Relaxed structures: F-43m ScPtSb(100) on P4/nmm AgLaOS(001)

4 cells of ScPtSb(100) on 5 of AgLaOS(001), with [01-1] along [120]; the film is strained by +1.1% and +1.1% in the plane and −1.0% along its normal. The learned potential PET-MAD placed the film on the substrate, for up to three pairs of terminations. DFT then relaxed up to 6 Å on each side of the interface, with the rest of the substrate held and the rest of the film rigid, and the same atoms of each slab alone.

The interface (20 Ag, 20 La, 20 O, 28 Pt, 20 S, 28 Sb and 28 Sc atoms), relaxed in r2SCAN+rVV10:
164
Lattice="4.0521 8.1043 0 -8.1043 4.0521 0 0 0 53.76" pbc="T T F"
Ag -4.05 4.048 7.204
Ag 0.002 4.048 7.204
Ag -4.05 8.1 7.204
Ag 0.002 8.1 7.204
Ag -4.05 12.152 7.204
S -0.01 2.021 8.407
S -4.062 6.073 8.407
S -0.01 6.073 8.407
S -4.062 10.125 8.407
S -0.01 10.125 8.407
La -6.08 4.052 10.057
La -2.028 4.052 10.057
La 2.024 4.052 10.057
La -2.028 8.104 10.057
La 2.024 8.104 10.057
O -4.053 4.051 11.247
O -0.001 4.051 11.247
O -4.053 8.103 11.247
O -0.001 8.103 11.247
O 4.051 8.103 11.247
O -2.027 2.026 11.273
O -6.079 6.078 11.273
O -2.027 6.078 11.273
O 2.025 6.078 11.273
O -2.027 10.13 11.273
La -4.052 2.026 12.502
La 0 2.026 12.502
La -4.052 6.078 12.502
La 0 6.078 12.502
La -4.052 10.13 12.502
S -6.078 4.052 14.038
S -2.026 4.052 14.038
S 2.026 4.052 14.038
S -2.026 8.104 14.038
S 2.026 8.104 14.038
Ag 0 0 15.776
Ag -2.026 2.026 15.776
Ag -4.052 4.052 15.776
Ag 0 4.052 15.776
Ag -6.078 6.078 15.776
Ag -2.026 6.078 15.776
Ag 2.026 6.078 15.776
Ag -4.052 8.104 15.776
Ag 0 8.104 15.776
Ag -2.026 10.13 15.776
S -4.052 2.026 17.514
S 0 2.026 17.514
S -4.052 6.078 17.514
S 0 6.078 17.514
S -4.052 10.13 17.514
La -6.078 4.052 19.049
La -2.026 4.052 19.049
La 2.026 4.052 19.049
La -2.026 8.104 19.049
La 2.026 8.104 19.049
O -0.001 0.005 20.215
O -2.018 2.035 20.198
O -4.049 4.052 20.208
O 0.025 4.072 20.333
O -6.071 6.091 20.308
O -2.027 6.093 20.304
O 2.016 6.069 20.298
O -0.02 8.092 20.318
O -2.034 10.112 20.294
O -4.059 8.101 20.374
La -4.004 2.046 21.493
La -0.04 2.01 21.506
La -4.026 6.008 21.487
La -4.093 10.189 21.487
La -0.001 6.093 21.591
S -6.083 3.965 22.886
S -2.133 3.955 22.931
S 2.117 8.333 22.91
S -1.854 7.484 23.841
S 1.957 5.101 23.871
Ag -6.008 6.824 24.238
Ag -1.864 9.859 24.266
Ag -3.26 5.294 24.694
Ag 3.512 7.342 24.675
Ag -2.092 2.159 24.775
Pt -5.975 4.363 25.261
Pt 0.014 6.283 25.393
Sc 2.116 5.238 26.545
Sc -2.025 7.413 26.545
Sb 1.023 8.377 26.64
Sb -0.954 4.196 26.655
Sc 0.077 1.306 26.75
Sc -4.014 3.248 26.761
Sb -4.941 6.385 26.81
Sb -3.041 10.319 26.791
Pt 1.069 3.276 28.335
Pt -2.94 5.275 28.3
Pt 3.043 7.388 28.282
Pt -0.941 9.366 28.336
Sc -0.94 4.296 29.836
Sb 2.085 5.323 29.817
Sb -1.972 7.329 29.821
Sc 1.055 8.354 29.834
Sb 0.053 1.256 29.862
Sb -3.993 3.286 29.866
Sc -4.993 6.313 29.872
Sc -3.002 10.386 29.861
Pt -1.97 2.271 31.411
Pt -6.022 4.297 31.411
Pt 0.056 6.323 31.411
Pt -3.996 8.35 31.411
Sc 0.056 1.258 32.98
Sc -3.996 3.284 32.98
Sb -0.957 4.297 32.98
Sc 2.082 5.31 32.98
Sb -5.009 6.323 32.98
Sc -1.97 7.337 32.98
Sb 1.069 8.35 32.98
Sb -2.983 10.376 32.98
Pt 1.069 3.284 34.548
Pt -2.983 5.31 34.548
Pt 3.095 7.337 34.548
Pt -0.957 9.363 34.548
Sb 0.056 1.258 36.117
Sb -3.996 3.284 36.117
Sc -0.957 4.297 36.117
Sb 2.082 5.31 36.117
Sc -5.009 6.323 36.117
Sb -1.97 7.337 36.117
Sc 1.069 8.35 36.117
Sc -2.983 10.376 36.117
Pt -1.97 2.271 37.686
Pt -6.022 4.297 37.686
Pt 0.056 6.323 37.686
Pt -3.996 8.35 37.686
Sc 0.056 1.258 39.255
Sc -3.996 3.284 39.255
Sb -0.957 4.297 39.255
Sc 2.082 5.31 39.255
Sb -5.009 6.323 39.255
Sc -1.97 7.337 39.255
Sb 1.069 8.35 39.255
Sb -2.983 10.376 39.255
Pt 1.069 3.284 40.824
Pt -2.983 5.31 40.824
Pt 3.095 7.337 40.824
Pt -0.957 9.363 40.824
Sb 0.059 1.256 42.368
Sb -3.99 3.288 42.369
Sc -0.95 4.299 42.395
Sb 2.088 5.314 42.369
Sc -5.009 6.328 42.395
Sb -1.967 7.334 42.368
Sc 1.069 8.354 42.395
Sc -2.976 10.377 42.395
Pt -1.968 2.276 43.934
Pt -6.018 4.3 43.936
Pt 0.06 6.326 43.936
Pt -3.994 8.354 43.934
Sc 0.08 1.298 45.431
Sc -4.006 3.251 45.435
Sc 2.072 5.277 45.435
Sc -1.946 7.376 45.431
Sb -0.796 4.224 45.622
Sb -5.155 6.404 45.626
Sb 0.923 8.43 45.626
Sb -2.822 10.302 45.622
Pt -2.976 5.316 46.569
Pt 3.102 7.343 46.569

The strained slab of F-43m ScPtSb(100) alone (28 Pt, 28 Sb and 28 Sc atoms), relaxed in r2SCAN+rVV10:
84
Lattice="4.0521 8.1043 0 -8.1043 4.0521 0 0 0 34.56" pbc="T T F"
Pt -6.03 4.305 6.832
Pt 0.048 6.331 6.831
Sb -1.041 4.153 7.776
Sb -4.94 6.484 7.775
Sb 1.138 8.51 7.775
Sb -3.067 10.231 7.776
Sc 0.005 1.289 7.955
Sc -3.96 3.271 7.955
Sc 2.118 5.297 7.955
Sc -2.021 7.367 7.955
Pt 1.062 3.293 9.489
Pt -2.99 5.319 9.489
Pt 3.088 7.345 9.489
Pt -0.964 9.371 9.489
Sb 0.05 1.267 11.029
Sb -4.003 3.293 11.029
Sc -0.962 4.31 10.988
Sb 2.075 5.319 11.029
Sc -5.017 6.329 10.988
Sb -1.976 7.345 11.029
Sc 1.061 8.355 10.987
Sc -2.988 10.388 10.988
Pt -1.976 2.28 12.575
Pt -6.028 4.307 12.575
Pt 0.05 6.333 12.575
Pt -4.002 8.359 12.575
Sc 0.05 1.268 14.144
Sc -4.002 3.293 14.144
Sb -0.963 4.307 14.144
Sc 2.076 5.32 14.144
Sb -5.015 6.333 14.144
Sc -1.976 7.346 14.144
Sb 1.063 8.359 14.144
Sb -2.989 10.385 14.144
Pt 1.063 3.294 15.713
Pt -2.989 5.32 15.713
Pt 3.089 7.346 15.713
Pt -0.963 9.372 15.713
Sb 0.05 1.268 17.281
Sb -4.002 3.293 17.281
Sc -0.963 4.307 17.281
Sb 2.076 5.32 17.281
Sc -5.015 6.333 17.281
Sb -1.976 7.346 17.281
Sc 1.063 8.359 17.281
Sc -2.989 10.385 17.281
Pt -1.976 2.28 18.85
Pt -6.028 4.307 18.85
Pt 0.05 6.333 18.85
Pt -4.002 8.359 18.85
Sc 0.05 1.268 20.419
Sc -4.002 3.293 20.419
Sb -0.963 4.307 20.419
Sc 2.076 5.32 20.419
Sb -5.015 6.333 20.419
Sc -1.976 7.346 20.419
Sb 1.063 8.359 20.419
Sb -2.989 10.385 20.419
Pt 1.063 3.294 21.988
Pt -2.989 5.32 21.988
Pt 3.089 7.346 21.988
Pt -0.963 9.372 21.988
Sb 0.053 1.265 23.532
Sb -3.996 3.297 23.533
Sb 2.082 5.323 23.533
Sb -1.974 7.343 23.532
Sc -0.956 4.308 23.559
Sc -5.016 6.337 23.559
Sc 1.063 8.363 23.559
Sc -2.982 10.387 23.559
Pt -1.974 2.285 25.099
Pt -6.024 4.309 25.1
Pt 0.054 6.335 25.1
Pt -4 8.363 25.099
Sc 0.074 1.307 26.595
Sc -4.012 3.26 26.6
Sc 2.066 5.286 26.6
Sc -1.952 7.385 26.595
Sb -0.802 4.233 26.786
Sb -5.162 6.413 26.79
Sb 0.917 8.439 26.79
Sb -2.829 10.311 26.786
Pt -2.982 5.326 27.733
Pt 3.096 7.352 27.733
